Relaxed crystal structures

Si3As2H6 (I-43m), relaxed in r2SCAN:
{"group": "I-43m", "cell": {"a": 9.415}, "sites": [["As", "8c", 0.1567, 0.1567, 0.1567], ["Si", "12e", 0.2726, 0, 0], ["H", "24g", 0.0907, 0.0907, 0.6353]]}

Si3As2H6 (I213), relaxed in r2SCAN:
{"group": "I2_13", "cell": {"a": 10.259}, "sites": [["As", "8a", 0.0837, 0.0837, 0.0837], ["Si", "12b", 0.2195, 0, 0.25], ["H", "24c", 0.3041, 0.1029, 0.3072]]}

Si3AsH6 (P-3), relaxed in r2SCAN:
{"group": "P-3", "cell": {"a": 9.862, "c": 5.885}, "sites": [["As", "2d", "1/3", "2/3", 0.143], ["Si", "6g", 0.3902, 0.4996, 0.9244], ["H", "6g", 0.4178, 0.5474, 0.6813], ["H", "6g", 0.2525, 0.3385, 0.9361]]}

Si2AsH4 (R-3), relaxed in r2SCAN:
{"group": "R-3", "cell": {"a": 23.631, "c": 8.931}, "sites": [["As", "18f", 0.3582, 0.9581, 0.9719], ["Si", "18f", 0.3685, 0.9899, 0.2258], ["Si", "18f", 0.472, 0.0179, 0.923], ["H", "18f", 0.4194, 0.0595, 0.2477], ["H", "18f", 0.3873, 0.9484, 0.3136], ["H", "18f", 0.4994, 0.0894, 0.9432], ["H", "18f", 0.4809, 0.0058, 0.7636]]}

Si2AsH4 (R-3), relaxed in r2SCANh:
{"group": "R-3", "cell": {"a": 23.6, "c": 8.919}, "sites": [["As", "18f", 0.3584, 0.9584, 0.9723], ["Si", "18f", 0.3686, 0.99, 0.226], ["Si", "18f", 0.4721, 0.018, 0.9231], ["H", "18f", 0.4193, 0.0596, 0.2479], ["H", "18f", 0.3875, 0.9485, 0.3136], ["H", "18f", 0.4995, 0.0895, 0.9438], ["H", "18f", 0.4808, 0.006, 0.7637]]}

Si2AsH4 (R-3), relaxed in r2SCAN:
{"group": "R-3", "cell": {"a": 15.311, "c": 11.038}, "sites": [["As", "18f", 0.1667, 0.0505, 0.3468], ["Si", "18f", 0.1025, 0.147, 0.2568], ["Si", "18f", 0.2789, 0.0804, 0.1829], ["H", "18f", 0.1768, 0.2553, 0.2776], ["H", "18f", 0.0911, 0.129, 0.1236], ["H", "18f", 0.2235, 0.0338, 0.0686], ["H", "18f", 0.338, 0.0307, 0.2151]]}

Si2AsH4 (Fddd), relaxed in r2SCAN:
{"group": "Fddd", "origin": 2, "cell": {"a": 10.288, "b": 26.046, "c": 25.922}, "sites": [["As", "32h", 0.0511, 0.0582, 0.9033], ["Si", "16f", 0.125, 0.8907, 0.125], ["Si", "16g", 0.125, 0.125, 0.9576], ["Si", "32h", 0.9297, 0.017, 0.9689], ["H", "32h", 0.8264, 0.1428, 0.9173], ["H", "32h", 0.2307, 0.105, 0.9911], ["H", "32h", 0.8345, 0.0521, 0.9938], ["H", "32h", 0.8561, 0.9746, 0.9438]]}
